Relaxed structures: Pnma Ru2Si(001) on P4mm PbTiO3(100)

3 cells of Ru2Si(001) on 4 of PbTiO3(100), with [010] along [001]; the film is strained by +3.2% and −1.3% in the plane and −0.9% along its normal. The learned potential PET-MAD placed the film on the substrate, for up to three pairs of terminations. DFT then relaxed up to 6 Å on each side of the interface, with the rest of the substrate held and the rest of the film rigid, and the same atoms of each slab alone.

The interface (60 O, 20 Pb, 48 Ru, 24 Si and 20 Ti atoms), relaxed in r2SCAN+rVV10:
172
Lattice="0 4.1329 0 -15.5813 0 0 0 0 46.08" pbc="T T F"
O -13.636 2.581 6.886
O -9.741 2.581 6.886
O -5.845 2.581 6.886
O -1.95 2.581 6.886
Pb -15.572 3.959 6.898
Pb -11.676 3.959 6.898
Pb -7.781 3.959 6.898
Pb -3.886 3.959 6.898
O -13.64 0.439 8.747
O -9.745 0.439 8.747
O -5.849 0.439 8.747
O -1.954 0.439 8.747
Ti -13.63 2.214 8.734
Ti -9.735 2.214 8.734
Ti -5.839 2.214 8.734
Ti -1.944 2.214 8.734
O -11.688 2.579 8.766
O -7.793 2.579 8.766
O -3.898 2.579 8.766
O -0.002 2.579 8.766
O -13.637 2.558 10.738
O -9.742 2.558 10.738
O -5.847 2.558 10.738
O -1.951 2.558 10.738
Pb -15.573 4.118 10.762
Pb -11.678 4.118 10.762
Pb -7.783 4.118 10.762
Pb -3.887 4.118 10.762
O -13.634 0.443 12.672
O -9.738 0.443 12.672
O -5.843 0.443 12.672
O -1.948 0.443 12.672
Ti -13.634 2.231 12.672
Ti -9.738 2.231 12.672
Ti -5.843 2.231 12.672
Ti -1.948 2.231 12.672
O -11.686 2.542 12.672
O -7.791 2.542 12.672
O -3.895 2.542 12.672
O 0 2.542 12.672
Pb -11.686 0.016 14.62
Pb -7.791 0.016 14.62
Pb -3.895 0.016 14.62
Pb 0 0.016 14.62
O -13.634 2.542 14.62
O -9.738 2.542 14.62
O -5.843 2.542 14.62
O -1.948 2.542 14.62
O -13.634 0.443 16.567
O -9.738 0.443 16.567
O -5.843 0.443 16.567
O -1.948 0.443 16.567
Ti -13.634 2.231 16.567
Ti -9.738 2.231 16.567
Ti -5.843 2.231 16.567
Ti -1.948 2.231 16.567
O -11.686 2.542 16.567
O -7.791 2.542 16.567
O -3.895 2.542 16.567
O 0 2.542 16.567
Pb -11.686 0.016 18.515
Pb -7.791 0.016 18.515
Pb -3.895 0.016 18.515
Pb 0 0.016 18.515
O -13.634 2.542 18.515
O -9.738 2.542 18.515
O -5.843 2.542 18.515
O -1.948 2.542 18.515
Ti -13.643 2.233 20.447
O -7.813 2.54 20.438
O -5.865 0.443 20.475
O -1.929 0.441 20.457
O -13.599 0.456 20.476
O -9.769 0.465 20.483
Ti -9.711 2.247 20.469
Ti -5.852 2.232 20.47
Ti -1.968 2.233 20.456
O -15.549 2.53 20.465
O -3.904 2.532 20.453
O -11.684 2.587 20.455
Pb -11.635 0.032 22.297
O -1.932 2.526 22.343
Pb -3.913 0.054 22.436
Pb -0.127 0.113 22.39
O -9.79 2.542 22.45
O -5.924 2.509 22.378
Pb -7.708 0.118 22.456
O -13.502 2.476 22.474
O -5.931 0.381 24.18
O -1.823 0.394 24.169
O -15.559 2.45 24.155
O -3.898 2.455 24.196
Ti -1.952 2.333 24.336
Ti -13.732 2.357 24.321
O -7.81 2.474 24.309
Ti -5.801 2.343 24.373
Ti -9.778 2.413 24.41
O -11.707 2.798 24.437
O -9.718 0.439 24.491
O -13.916 0.349 24.719
Ru -11.96 0.065 26.155
Si -9.407 0.345 26.226
Ru -1.625 0.254 26.24
Ru -6.501 0.35 26.205
Si -14.704 0.301 26.312
Ru -7.964 2.421 26.374
Si -4.145 0.255 26.523
Ru -12.989 2.213 27.095
Ru -2.718 2.333 27.134
Ru -15.504 2.333 27.431
Ru -10.361 2.291 27.435
Ru -5.157 2.34 27.551
Ru -8.505 0.239 28.406
Si -11.327 0.254 28.477
Si -0.871 0.257 28.52
Ru -13.81 0.204 28.587
Si -6.12 0.244 28.582
Ru -3.352 0.26 28.699
Ru -12.123 2.303 29.619
Ru -1.714 2.317 29.573
Si -14.564 2.291 29.732
Si -9.28 2.307 29.668
Ru -6.889 2.309 29.693
Si -4.148 2.323 29.805
Ru -10.327 0.233 30.63
Ru -15.556 0.243 30.701
Ru -5.169 0.247 30.732
Ru -12.967 0.238 31.22
Ru -7.773 0.238 31.22
Ru -2.579 0.238 31.22
Si -11.862 2.325 32.079
Si -6.668 2.325 32.079
Si -1.474 2.325 32.079
Ru -14.638 2.306 32.256
Ru -9.444 2.306 32.256
Ru -4.25 2.306 32.256
Ru -11.161 0.265 33.275
Ru -5.967 0.265 33.275
Ru -0.773 0.265 33.275
Si -13.936 0.245 33.451
Si -8.742 0.245 33.451
Si -3.548 0.245 33.451
Ru -12.834 2.334 34.311
Ru -7.64 2.334 34.311
Ru -2.446 2.334 34.311
Ru -15.432 2.33 34.834
Ru -10.238 2.33 34.834
Ru -5.044 2.33 34.834
Si -11.313 0.266 35.757
Si -6.119 0.266 35.757
Si -0.926 0.266 35.757
Ru -13.754 0.266 35.989
Ru -8.56 0.266 35.989
Ru -3.366 0.266 35.989
Ru -12.04 2.334 36.89
Ru -6.846 2.334 36.89
Ru -1.653 2.334 36.89
Si -14.523 2.331 37.003
Si -9.329 2.331 37.003
Si -4.135 2.331 37.003
Ru -10.428 0.265 38.07
Ru -5.235 0.265 38.07
Ru -0.041 0.265 38.07
Ru -12.921 0.269 38.549
Ru -7.727 0.269 38.549
Ru -2.534 0.269 38.549
Ru -13.976 2.334 39.24
Si -11.269 2.332 39.183
Ru -8.782 2.334 39.24
Si -6.075 2.332 39.183
Ru -3.589 2.334 39.24
Si -0.881 2.332 39.183

The strained slab of Pnma Ru2Si(001) alone (48 Ru and 24 Si atoms), relaxed in r2SCAN+rVV10:
72
Lattice="0 4.1329 0 -15.5813 0 0 0 0 26.88" pbc="T T F"
Ru -11.757 0.283 6.924
Ru -6.563 0.283 6.924
Ru -1.369 0.283 6.924
Si -14.446 0.283 6.99
Si -9.253 0.283 6.99
Si -4.059 0.283 6.99
Ru -12.929 2.35 7.719
Ru -7.736 2.35 7.719
Ru -2.542 2.35 7.719
Ru -15.398 2.349 8.128
Ru -10.204 2.349 8.128
Ru -5.01 2.349 8.128
Si -11.26 0.282 9.177
Si -6.066 0.282 9.177
Si -0.873 0.282 9.177
Ru -13.738 0.283 9.294
Ru -8.544 0.283 9.294
Ru -3.351 0.283 9.294
Ru -12.047 2.349 10.223
Ru -6.854 2.349 10.223
Ru -1.66 2.349 10.223
Si -14.489 2.351 10.43
Si -9.295 2.351 10.43
Si -4.102 2.351 10.43
Ru -15.523 0.284 11.359
Ru -10.33 0.284 11.359
Ru -5.136 0.284 11.359
Ru -12.925 0.28 11.894
Ru -7.731 0.28 11.894
Ru -2.537 0.28 11.894
Si -11.82 2.368 12.752
Si -6.626 2.368 12.752
Si -1.432 2.368 12.752
Ru -14.595 2.349 12.929
Ru -9.402 2.349 12.929
Ru -4.208 2.349 12.929
Ru -11.119 0.308 13.949
Ru -5.925 0.308 13.949
Ru -0.731 0.308 13.949
Si -13.894 0.288 14.125
Si -8.7 0.288 14.125
Si -3.506 0.288 14.125
Ru -12.791 2.377 14.984
Ru -7.598 2.377 14.984
Ru -2.404 2.377 14.984
Ru -15.389 2.373 15.508
Ru -10.196 2.373 15.508
Ru -5.002 2.373 15.508
Si -11.271 0.308 16.43
Si -6.077 0.308 16.43
Si -0.883 0.308 16.43
Ru -13.711 0.308 16.662
Ru -8.518 0.308 16.662
Ru -3.324 0.308 16.662
Ru -11.998 2.377 17.563
Ru -6.804 2.377 17.563
Ru -1.61 2.377 17.563
Si -14.481 2.374 17.677
Si -9.287 2.374 17.677
Si -4.093 2.374 17.677
Ru -10.386 0.308 18.744
Ru -5.192 0.308 18.744
Ru 0.001 0.308 18.744
Ru -12.879 0.312 19.222
Ru -7.685 0.312 19.222
Ru -2.491 0.312 19.222
Ru -13.934 2.377 19.913
Si -11.226 2.375 19.857
Ru -8.74 2.377 19.913
Si -6.033 2.375 19.857
Ru -3.546 2.377 19.913
Si -0.839 2.375 19.857

The interface (60 O, 20 Pb, 48 Ru, 24 Si and 20 Ti atoms), relaxed in r2SCAN+rVV10:
172
Lattice="0 4.1329 0 -15.5813 0 0 0 0 46.08" pbc="T T F"
O -15.578 2.51 6.757
O -11.683 2.51 6.757
O -7.788 2.51 6.757
O -3.892 2.51 6.757
O -13.633 0.468 6.867
O -9.738 0.468 6.867
O -5.842 0.468 6.867
O -1.947 0.468 6.867
Ti -13.636 2.236 6.946
Ti -9.741 2.236 6.946
Ti -5.845 2.236 6.946
Ti -1.95 2.236 6.946
Pb -11.686 0.076 8.611
Pb -7.791 0.076 8.611
Pb -3.896 0.076 8.611
Pb 0 0.076 8.611
O -13.634 2.512 8.756
O -9.738 2.512 8.756
O -5.843 2.512 8.756
O -1.948 2.512 8.756
O -13.635 0.462 10.721
O -9.74 0.462 10.721
O -5.845 0.462 10.721
O -1.949 0.462 10.721
Ti -13.64 2.227 10.741
Ti -9.745 2.227 10.741
Ti -5.849 2.227 10.741
Ti -1.954 2.227 10.741
O -11.685 2.549 10.719
O -7.79 2.549 10.719
O -3.894 2.549 10.719
O 0.001 2.549 10.719
Pb -11.686 0.016 12.655
Pb -7.791 0.016 12.655
Pb -3.895 0.016 12.655
Pb 0 0.016 12.655
O -13.634 2.542 12.655
O -9.738 2.542 12.655
O -5.843 2.542 12.655
O -1.948 2.542 12.655
O -13.634 0.443 14.602
O -9.738 0.443 14.602
O -5.843 0.443 14.602
O -1.948 0.443 14.602
Ti -13.634 2.231 14.602
Ti -9.738 2.231 14.602
Ti -5.843 2.231 14.602
Ti -1.948 2.231 14.602
O -11.686 2.542 14.602
O -7.791 2.542 14.602
O -3.895 2.542 14.602
O 0 2.542 14.602
Pb -11.686 0.016 16.55
Pb -7.791 0.016 16.55
Pb -3.895 0.016 16.55
Pb 0 0.016 16.55
O -13.634 2.542 16.55
O -9.738 2.542 16.55
O -5.843 2.542 16.55
O -1.948 2.542 16.55
O -13.634 0.443 18.498
O -9.738 0.443 18.498
O -5.843 0.443 18.498
O -1.948 0.443 18.498
Ti -13.634 2.231 18.498
Ti -9.738 2.231 18.498
Ti -5.843 2.231 18.498
Ti -1.948 2.231 18.498
O -11.686 2.542 18.498
O -7.791 2.542 18.498
O -3.895 2.542 18.498
O 0 2.542 18.498
Pb -15.573 0.01 20.439
Pb -7.792 0.016 20.421
Pb -3.889 0.035 20.391
O -5.814 2.568 20.41
O -1.968 2.566 20.399
O -13.554 2.512 20.494
O -9.806 2.528 20.475
Pb -11.696 4.13 20.498
O -15.556 2.509 22.224
O -7.791 2.522 22.231
O -1.967 0.438 22.327
Ti -1.916 2.242 22.338
O -9.728 0.451 22.44
O -5.802 0.456 22.35
Ti -13.628 2.225 22.443
Ti -9.75 2.234 22.407
Ti -5.846 2.258 22.356
O -3.893 2.538 22.387
O -13.624 0.446 22.523
O -11.682 2.517 22.536
Pb -7.679 0.164 24.147
Pb -3.877 0.013 24.182
O -1.81 2.522 24.206
Pb -0.11 0.196 24.269
O -5.955 2.579 24.269
O -14.122 2.408 24.525
O -9.313 2.452 24.454
Pb -11.565 0.221 24.654
Si -14.359 2.318 26.222
Si -9.354 2.347 26.173
Ru -6.568 2.266 26.335
Ru -1.761 2.288 26.256
Ru -11.844 2.308 26.471
Si -4.17 2.242 26.658
Ru -7.718 0.249 27.094
Ru -12.953 0.244 27.156
Ru -2.571 0.226 27.229
Ru -15.41 0.238 27.387
Ru -10.215 0.25 27.493
Ru -5.036 0.2 27.705
Si -0.81 2.296 28.508
Ru -8.597 2.304 28.648
Ru -13.774 2.304 28.691
Si -11.217 2.31 28.663
Si -6.163 2.283 28.674
Ru -3.301 2.289 28.811
Ru -1.57 0.224 29.622
Ru -12.067 0.237 29.674
Ru -6.946 0.224 29.7
Si -14.52 0.235 29.81
Si -9.356 0.238 29.812
Si -4.014 0.226 29.935
Ru -15.529 2.296 30.778
Ru -10.33 2.303 30.809
Ru -5.157 2.294 30.804
Ru -12.946 2.296 31.32
Ru -7.753 2.296 31.32
Ru -2.559 2.296 31.32
Si -11.841 0.25 32.179
Si -6.648 0.25 32.179
Si -1.454 0.25 32.179
Ru -14.617 0.231 32.356
Ru -9.424 0.231 32.356
Ru -4.23 0.231 32.356
Ru -11.14 2.323 33.375
Ru -5.947 2.323 33.375
Ru -0.753 2.323 33.375
Si -13.915 2.303 33.551
Si -8.722 2.303 33.551
Si -3.528 2.303 33.551
Ru -12.813 0.26 34.411
Ru -7.619 0.26 34.411
Ru -2.426 0.26 34.411
Ru -15.411 0.255 34.934
Ru -10.217 0.255 34.934
Ru -5.024 0.255 34.934
Si -11.293 2.324 35.856
Si -6.099 2.324 35.856
Si -0.905 2.324 35.856
Ru -13.733 2.324 36.089
Ru -8.539 2.324 36.089
Ru -3.346 2.324 36.089
Ru -12.02 0.259 36.99
Ru -6.826 0.259 36.99
Ru -1.632 0.259 36.99
Si -14.502 0.257 37.103
Si -9.309 0.257 37.103
Si -4.115 0.257 37.103
Ru -10.408 2.323 38.17
Ru -5.214 2.323 38.17
Ru -0.02 2.323 38.17
Ru -12.9 2.327 38.649
Ru -7.707 2.327 38.649
Ru -2.513 2.327 38.649
Ru -13.956 0.259 39.34
Si -11.248 0.257 39.283
Ru -8.762 0.259 39.34
Si -6.054 0.257 39.283
Ru -3.568 0.259 39.34
Si -0.861 0.257 39.283
